Relaxed point defects in CuAu3Ti4 (Pmmn)

Each is one defect in a periodic cell, named by the atoms that it adds and removes. Nearby atoms may have rearranged, and its site needn't be the most stable one. Unless it was free, the lattice is the bulk crystal's, which may come from another functional.

One Cu vacancy (Au36Cu11Ti48, net moment 1.4 μB), relaxed in r2SCAN:
95
Lattice="0 0 -9.8198 0 -11.5681 0 -13.6918 -23.1362 0" pbc="T T T"
Au -10.267 -28.84 -8.95
Cu -10.265 -26.028 -8.968
Au -10.267 -23.216 -8.95
Au -10.294 -20.244 -9.017
Au -5.705 -20.244 -9.033
Cu -5.705 -14.46 -8.962
Au -1.143 -11.648 -8.95
Au -1.116 -8.676 -9.017
Au -1.143 -5.704 -8.95
Cu -1.144 -2.892 -8.968
Au -5.705 -17.284 -8.939
Au -5.705 -11.636 -8.939
Ti -12.551 -30.394 -8.285
Ti -12.551 -27.413 -8.266
Ti -12.551 -24.644 -8.266
Ti -12.551 -21.662 -8.285
Ti -7.997 -21.619 -8.254
Ti -7.997 -18.869 -8.254
Ti -3.412 -10.051 -8.254
Ti -3.412 -7.301 -8.254
Ti -7.982 -24.632 -8.25
Ti -7.982 -15.856 -8.25
Ti -3.427 -15.856 -8.25
Ti -3.427 -13.064 -8.25
Ti -10.263 -27.401 -6.469
Ti -10.263 -24.656 -6.469
Ti -10.287 -21.653 -6.455
Ti -5.705 -18.851 -6.479
Ti -10.287 -18.835 -6.455
Ti -5.705 -15.834 -6.459
Ti -5.705 -13.086 -6.459
Ti -1.147 -13.088 -6.469
Ti -5.705 -10.07 -6.479
Ti -1.122 -10.085 -6.455
Ti -1.122 -7.267 -6.455
Ti -1.147 -4.264 -6.469
Au -12.551 -28.956 -5.803
Au -12.551 -23.101 -5.803
Au -7.989 -23.058 -5.787
Cu -7.984 -20.244 -5.76
Au -7.989 -17.43 -5.787
Au -3.421 -11.49 -5.787
Cu -3.426 -8.676 -5.76
Au -3.421 -5.862 -5.787
Au -12.551 -26.028 -5.692
Au -7.987 -14.46 -5.686
Au -3.423 -14.46 -5.686
Cu -10.269 -26.028 -4.057
Au -10.23 -20.244 -4.117
Au -5.705 -20.244 -4.131
Cu -5.705 -14.46 -4.051
Au -1.18 -8.676 -4.117
Cu -1.141 -2.892 -4.057
Au -10.27 -28.849 -4.034
Au -10.27 -23.207 -4.034
Au -5.705 -17.271 -4.034
Au -5.705 -11.649 -4.034
Au -1.14 -11.639 -4.034
Au -1.14 -5.713 -4.034
Ti -12.551 -30.463 -3.438
Ti -12.551 -21.593 -3.438
Ti -12.551 -27.428 -3.34
Ti -12.551 -24.628 -3.34
Ti -7.987 -24.635 -3.336
Ti -7.97 -21.628 -3.35
Ti -7.97 -18.861 -3.35
Ti -7.987 -15.854 -3.336
Ti -3.423 -15.854 -3.336
Ti -3.423 -13.067 -3.336
Ti -3.439 -10.06 -3.35
Ti -3.439 -7.292 -3.35
Ti -10.264 -27.401 -1.555
Ti -10.264 -24.656 -1.555
Ti -10.279 -21.637 -1.572
Ti -10.279 -18.851 -1.572
Ti -5.705 -18.851 -1.562
Ti -1.146 -13.087 -1.555
Ti -5.705 -10.069 -1.562
Ti -1.13 -10.069 -1.572
Ti -1.13 -7.283 -1.572
Ti -1.146 -4.265 -1.555
Ti -5.705 -15.839 -1.55
Ti -5.705 -13.082 -1.55
Cu -12.551 -31.812 -0.872
Au -12.551 -29.007 -0.9
Au -7.99 -23.055 -0.874
Au -12.551 -23.05 -0.9
Au -7.99 -17.433 -0.874
Au -3.42 -11.487 -0.874
Au -3.42 -5.865 -0.874
Au -12.551 -26.028 -0.789
Cu -7.997 -20.244 -0.845
Au -7.983 -14.46 -0.775
Au -3.427 -14.46 -0.775
Cu -3.412 -8.676 -0.845
